Relaxed surfaces of NbNiSi (Pnma)

Miller indices refer to the conventional cell with roughly a = 6.2 Å, b = 3.7 Å, c = 7.1 Å. A slab's termination, or an adsorbate's site, needn't be the most stable one. Unless it was free, the lattice is the bulk crystal's, which may come from another functional.

A (011) slab (12 Nb, 12 Ni and 12 Si atoms), relaxed in RPBE:
36
Lattice="6.2798 0 0 0 8.0564 0 0 0 24.1632" pbc="T T F"
Nb 6.214 1.109 7.744
Nb 3.206 5.137 7.744
Ni 2.21 2.516 8.304
Si 4.522 2.956 8.287
Ni 0.93 6.544 8.304
Si 4.898 6.985 8.287
Si 1.881 0.411 9.134
Si 1.259 4.439 9.134
Ni 4.086 0.86 9.442
Ni 5.334 4.888 9.442
Nb 0.124 2.304 10.185
Nb 3.016 6.333 10.185
Nb 3.287 3.352 10.701
Nb 6.133 7.381 10.701
Ni 2.2 0.829 11.42
Ni 0.94 4.857 11.42
Si 4.522 1.195 11.684
Si 4.897 5.224 11.684
Si 1.383 2.833 12.479
Si 1.757 6.861 12.479
Ni 5.34 3.199 12.743
Ni 4.079 7.227 12.743
Nb 0.147 0.676 13.462
Nb 2.993 4.704 13.462
Nb 3.264 1.724 13.978
Nb 6.156 5.752 13.978
Ni 0.946 3.168 14.721
Ni 2.194 7.196 14.721
Si 5.021 3.618 15.03
Si 4.399 7.646 15.03
Si 1.382 1.072 15.876
Ni 5.35 1.512 15.86
Si 1.758 5.1 15.876
Ni 4.07 5.54 15.86
Nb 3.074 2.919 16.419
Nb 0.066 6.947 16.419

A (011) slab with CO added as an adsorbate (1 C, 12 Nb, 12 Ni, 1 O and 12 Si atoms), relaxed in RPBE with the first 22 atoms held:
38
Lattice="6.2798 0 0 0 8.0564 0 0 0 24.1632" pbc="T T F"
Nb 6.214 1.109 6.494
Nb 3.206 5.137 6.494
Si 4.522 2.956 7.037
Si 4.898 6.985 7.037
Ni 2.21 2.516 7.054
Ni 0.93 6.544 7.054
Si 1.881 0.411 7.884
Si 1.259 4.439 7.884
Ni 4.086 0.86 8.192
Ni 5.334 4.888 8.192
Nb 0.124 2.304 8.935
Nb 3.016 6.333 8.935
Nb 3.287 3.352 9.451
Nb 6.133 7.381 9.451
Ni 2.2 0.829 10.17
Ni 0.94 4.857 10.17
Si 4.522 1.195 10.434
Si 4.897 5.224 10.434
Si 1.383 2.833 11.229
Si 1.757 6.861 11.229
Ni 5.34 3.199 11.493
Ni 4.079 7.227 11.493
Nb 0.152 0.671 12.232
Nb 2.987 4.705 12.215
Nb 3.255 1.721 12.738
Nb 6.149 5.755 12.722
Ni 0.948 3.183 13.477
Ni 2.205 7.203 13.481
Si 4.992 3.596 13.71
Si 4.419 7.663 13.781
Ni 5.382 1.535 14.597
Si 1.73 5.108 14.625
Ni 4.084 5.571 14.621
Si 1.43 1.127 14.652
Nb 3.113 2.994 15.25
Nb 0.057 6.95 15.231
C 5.135 5.323 16.206
O 4.846 4.447 16.989

A (011) slab with CO added as an adsorbate (1 C, 12 Nb, 12 Ni, 1 O and 12 Si atoms), relaxed in RPBE with the first 22 atoms held:
38
Lattice="6.2798 0 0 0 8.0564 0 0 0 24.1632" pbc="T T F"
Nb 6.214 1.109 6.494
Nb 3.206 5.137 6.494
Si 4.522 2.956 7.037
Si 4.898 6.985 7.037
Ni 2.21 2.516 7.054
Ni 0.93 6.544 7.054
Si 1.881 0.411 7.884
Si 1.259 4.439 7.884
Ni 4.086 0.86 8.192
Ni 5.334 4.888 8.192
Nb 0.124 2.304 8.935
Nb 3.016 6.333 8.935
Nb 3.287 3.352 9.451
Nb 6.133 7.381 9.451
Ni 2.2 0.829 10.17
Ni 0.94 4.857 10.17
Si 4.522 1.195 10.434
Si 4.897 5.224 10.434
Si 1.383 2.833 11.229
Si 1.757 6.861 11.229
Ni 5.34 3.199 11.493
Ni 4.079 7.227 11.493
Nb 2.993 4.701 12.203
Nb 0.133 0.691 12.261
Nb 3.279 1.716 12.73
Nb 6.156 5.737 12.746
Ni 0.953 3.163 13.476
Ni 2.201 7.197 13.463
Si 5 3.559 13.765
Si 4.417 7.616 13.751
Si 1.43 1.082 14.595
Si 1.751 5.12 14.62
Ni 4.083 5.512 14.599
Ni 5.343 1.458 14.813
Nb 3.034 2.994 15.248
Nb 0.09 6.959 15.179
C 4.686 1.722 16.416
O 3.978 2.077 17.323
